Relaxed structures: P-6m2 WN(0001) on R-3m Bi2Te3(0001)

7 cells of WN(0001) on 3 of Bi2Te3(0001), with [41-50] along [10-10]; the film is strained by +1.1% and +1.1% in the plane and −0.7% along its normal. The learned potential PET-MAD placed the film on the substrate, for up to three pairs of terminations. DFT then relaxed up to 6 Å on each side of the interface, with the rest of the substrate held and the rest of the film rigid, and the same atoms of each slab alone.

The interface (18 Bi, 28 N, 27 Te and 28 W atoms), relaxed in r2SCAN+rVV10:
101
Lattice="0 7.6092 0 -6.5898 -3.8046 0 0 0 56" pbc="T T F"
Te -6.583 -3.8 7.551
Te -4.386 0.005 7.551
Te -2.189 3.81 7.551
Bi -4.386 -2.531 9.258
Bi -6.583 1.273 9.258
Bi -2.19 1.273 9.258
Te -6.586 -1.264 11.322
Te -2.193 -1.264 11.322
Te -4.39 2.54 11.322
Bi -4.393 0 13.359
Bi 0 0 13.359
Bi -2.197 3.805 13.359
Te -4.393 -2.536 15.078
Te -2.197 1.268 15.078
Te 0 5.073 15.078
Te -2.197 -1.268 18.09
Te -4.393 2.536 18.09
Te 0 2.536 18.09
Bi -4.393 0 19.809
Bi 0 0 19.809
Bi -2.197 3.805 19.809
Te -4.393 -2.536 21.848
Te -2.197 1.268 21.848
Te 0 5.073 21.848
Bi -2.197 -1.268 23.886
Bi -4.393 2.536 23.886
Bi 0 2.536 23.886
Te -4.393 0 25.605
Te 0 0 25.605
Te -2.197 3.805 25.605
Te -4.393 -2.536 28.617
Te -2.197 1.268 28.617
Te 0 5.073 28.617
Bi -2.197 -1.268 30.336
Bi -4.393 2.536 30.336
Bi 0 2.536 30.336
Te -4.447 0.057 32.44
Te -2.213 3.726 32.445
Te -6.512 3.828 32.445
Bi -2.224 1.189 34.424
Bi -4.324 5.079 34.398
Bi -0.037 5.108 34.406
Te -4.398 2.534 36.01
Te -6.586 -1.285 36.551
Te -2.191 6.323 36.554
W -4.392 2.526 38.707
W -6.246 -2.908 38.801
W -5.346 -0.17 38.795
W -2.518 0.342 38.797
W -1.579 3.042 38.797
W -3.435 5.242 38.797
W -0.629 5.797 38.795
N -5.016 -1.824 40.206
N -4.082 0.915 40.197
N -1.257 1.437 40.205
N -5.939 3.061 40.201
N -3.147 3.599 40.2
N -0.308 4.16 40.201
N -2.193 6.328 40.23
W -6.274 -2.908 41.603
W -5.331 -0.19 41.602
W -2.517 0.358 41.609
W -4.387 2.526 41.609
W -1.564 3.075 41.601
W -3.45 5.235 41.609
W -0.614 5.79 41.609
N -5.022 -1.825 43.034
N -4.078 0.887 43.033
N -1.254 1.439 43.036
N -5.965 3.072 43.038
N -3.13 3.613 43.037
N -0.311 4.154 43.033
N -2.196 6.329 43.035
W -6.275 -2.908 44.457
W -5.333 -0.191 44.457
W -2.509 0.353 44.457
W -4.392 2.527 44.457
W -1.568 3.071 44.457
W -3.451 5.244 44.457
W -0.626 5.788 44.457
N -5.021 -1.823 45.812
N -4.079 0.895 45.812
N -1.255 1.438 45.812
N -5.962 3.069 45.812
N -3.138 3.613 45.812
N -0.314 4.156 45.812
N -2.196 6.33 45.812
W -6.281 -2.912 47.356
W -5.339 -0.194 47.356
W -2.515 0.349 47.356
W -4.398 2.523 47.356
W -1.574 3.067 47.356
W -3.457 5.241 47.356
W -0.633 5.784 47.356
N -5.027 -1.826 48.47
N -4.086 0.892 48.47
N -1.261 1.435 48.47
N -5.968 3.066 48.47
N -3.144 3.609 48.47
N -0.32 4.153 48.47
N -2.203 6.327 48.47

The strained slab of P-6m2 WN(0001) alone (28 N and 28 W atoms), relaxed in r2SCAN+rVV10:
56
Lattice="0 7.6092 0 -6.5898 -3.8046 0 0 0 23.04" pbc="T T F"
W -6.286 -2.926 6.684
W -5.345 -0.208 6.684
W -2.52 0.334 6.684
W -4.404 2.508 6.684
W -1.58 3.052 6.683
W -3.462 5.226 6.684
W -0.638 5.77 6.683
N -5.032 -1.841 8.085
N -4.091 0.877 8.085
N -1.267 1.42 8.085
N -5.974 3.051 8.085
N -3.149 3.594 8.085
N -0.325 4.138 8.085
N -2.208 6.312 8.085
W -6.282 -2.919 9.476
W -5.341 -0.202 9.476
W -2.517 0.342 9.476
W -4.399 2.516 9.476
W -1.575 3.059 9.476
W -3.458 5.234 9.476
W -0.634 5.777 9.476
N -5.025 -1.834 10.917
N -4.083 0.884 10.917
N -1.259 1.427 10.917
N -5.966 3.058 10.917
N -3.142 3.601 10.917
N -0.318 4.145 10.917
N -2.2 6.319 10.917
W -6.277 -2.913 12.334
W -5.336 -0.196 12.334
W -2.511 0.348 12.334
W -4.394 2.522 12.334
W -1.57 3.065 12.334
W -3.453 5.239 12.334
W -0.629 5.783 12.334
N -5.023 -1.828 13.689
N -4.081 0.89 13.689
N -1.257 1.433 13.689
N -5.964 3.064 13.689
N -3.14 3.607 13.689
N -0.316 4.151 13.689
N -2.199 6.325 13.689
W -6.283 -2.917 15.233
W -5.342 -0.2 15.233
W -2.517 0.344 15.233
W -4.4 2.518 15.233
W -1.576 3.062 15.233
W -3.459 5.236 15.233
W -0.635 5.779 15.233
N -5.029 -1.831 16.348
N -4.088 0.887 16.348
N -1.263 1.43 16.348
N -5.971 3.061 16.348
N -3.146 3.604 16.348
N -0.322 4.148 16.348
N -2.205 6.322 16.348

The interface (18 Bi, 28 N, 27 Te and 28 W atoms), relaxed in r2SCAN+rVV10:
101
Lattice="0 7.6092 0 -6.5898 -3.8046 0 0 0 53.76" pbc="T T F"
Te -6.583 -3.8 6.501
Te -4.386 0.005 6.501
Te -2.189 3.81 6.501
Bi -4.386 -2.531 8.209
Bi -6.583 1.273 8.209
Bi -2.19 1.273 8.209
Te -6.586 -1.264 10.273
Te -2.193 -1.264 10.273
Te -4.39 2.54 10.273
Bi -4.393 0 12.309
Bi 0 0 12.309
Bi -2.197 3.805 12.309
Te -4.393 -2.536 14.028
Te -2.197 1.268 14.028
Te 0 5.073 14.028
Te -2.197 -1.268 17.041
Te -4.393 2.536 17.041
Te 0 2.536 17.041
Bi -4.393 0 18.76
Bi 0 0 18.76
Bi -2.197 3.805 18.76
Te -4.393 -2.536 20.798
Te -2.197 1.268 20.798
Te 0 5.073 20.798
Bi -2.197 -1.268 22.836
Bi -4.393 2.536 22.836
Bi 0 2.536 22.836
Te -4.393 0 24.555
Te 0 0 24.555
Te -2.197 3.805 24.555
Te -4.393 -2.536 27.568
Te -2.197 1.268 27.568
Te 0 5.073 27.568
Bi -2.197 -1.268 29.287
Bi -4.393 2.536 29.287
Bi 0 2.536 29.287
Te -4.433 0.021 31.327
Te -2.186 3.743 31.329
Te -6.531 3.832 31.329
Bi -6.512 1.229 33.413
Bi -2.186 1.335 33.408
Bi -4.444 5.028 33.406
Te -6.576 -1.275 35.069
Te -4.376 2.529 35.074
Te -2.17 6.329 35.292
N -2.128 6.307 37.499
N -4.955 -1.845 37.587
N -4.014 0.875 37.592
N -1.177 1.418 37.59
N -5.882 3.045 37.592
N -3.069 3.579 37.593
N -0.242 4.124 37.589
W -6.202 -2.936 38.736
W -5.263 -0.216 38.737
W -2.44 0.343 38.732
W -4.321 2.499 38.748
W -1.499 3.043 38.739
W -3.394 5.209 38.73
W -0.543 5.754 38.728
N -4.956 -1.852 40.223
N -4.007 0.869 40.229
N -1.182 1.416 40.225
N -5.891 3.038 40.228
N -3.07 3.585 40.229
N -0.241 4.125 40.225
N -2.126 6.304 40.17
W -6.21 -2.944 41.607
W -5.263 -0.227 41.606
W -2.436 0.311 41.599
W -4.325 2.494 41.609
W -1.5 3.041 41.608
W -3.378 5.22 41.598
W -0.569 5.756 41.598
N -4.956 -1.863 43.013
N -4.014 0.854 43.013
N -1.19 1.398 43.013
N -5.897 3.028 43.013
N -3.073 3.572 43.013
N -0.249 4.115 43.013
N -2.131 6.29 43.013
W -6.218 -2.954 44.458
W -5.277 -0.236 44.458
W -2.453 0.307 44.458
W -4.335 2.482 44.458
W -1.511 3.025 44.458
W -3.394 5.199 44.458
W -0.57 5.743 44.458
N -4.962 -1.867 45.817
N -4.021 0.85 45.817
N -1.196 1.394 45.817
N -5.903 3.024 45.817
N -3.079 3.568 45.817
N -0.255 4.111 45.817
N -2.138 6.286 45.817
W -6.219 -2.952 47.24
W -5.278 -0.234 47.24
W -2.454 0.309 47.24
W -4.337 2.483 47.24
W -1.512 3.027 47.24
W -3.395 5.201 47.24
W -0.571 5.744 47.24

The strained slab of P-6m2 WN(0001) alone (28 N and 28 W atoms), relaxed in r2SCAN+rVV10:
56
Lattice="0 7.6092 0 -6.5898 -3.8046 0 0 0 23.04" pbc="T T F"
N -4.93 -1.855 6.703
N -3.989 0.863 6.703
N -1.165 1.407 6.704
N -5.872 3.037 6.703
N -3.048 3.58 6.704
N -0.223 4.124 6.704
N -2.106 6.298 6.704
W -6.186 -2.943 7.809
W -5.245 -0.225 7.81
W -2.42 0.319 7.809
W -4.303 2.492 7.809
W -1.479 3.036 7.811
W -3.361 5.21 7.81
W -0.537 5.753 7.81
N -4.932 -1.856 9.339
N -3.991 0.861 9.339
N -1.166 1.405 9.339
N -5.873 3.035 9.339
N -3.049 3.579 9.339
N -0.225 4.122 9.339
N -2.108 6.297 9.339
W -6.19 -2.945 10.704
W -5.248 -0.228 10.704
W -2.424 0.316 10.704
W -4.307 2.49 10.704
W -1.483 3.033 10.704
W -3.365 5.208 10.704
W -0.541 5.751 10.704
N -4.938 -1.866 12.118
N -3.996 0.852 12.118
N -1.172 1.395 12.118
N -5.879 3.026 12.118
N -3.055 3.57 12.118
N -0.231 4.113 12.118
N -2.113 6.287 12.118
W -6.2 -2.956 13.563
W -5.259 -0.239 13.563
W -2.435 0.305 13.563
W -4.317 2.479 13.563
W -1.493 3.023 13.563
W -3.376 5.197 13.563
W -0.552 5.74 13.563
N -4.944 -1.87 14.923
N -4.003 0.848 14.923
N -1.179 1.391 14.923
N -5.885 3.022 14.923
N -3.061 3.566 14.923
N -0.237 4.109 14.923
N -2.12 6.283 14.923
W -6.201 -2.954 16.345
W -5.26 -0.237 16.345
W -2.436 0.307 16.345
W -4.319 2.481 16.345
W -1.494 3.025 16.345
W -3.377 5.199 16.345
W -0.553 5.742 16.345
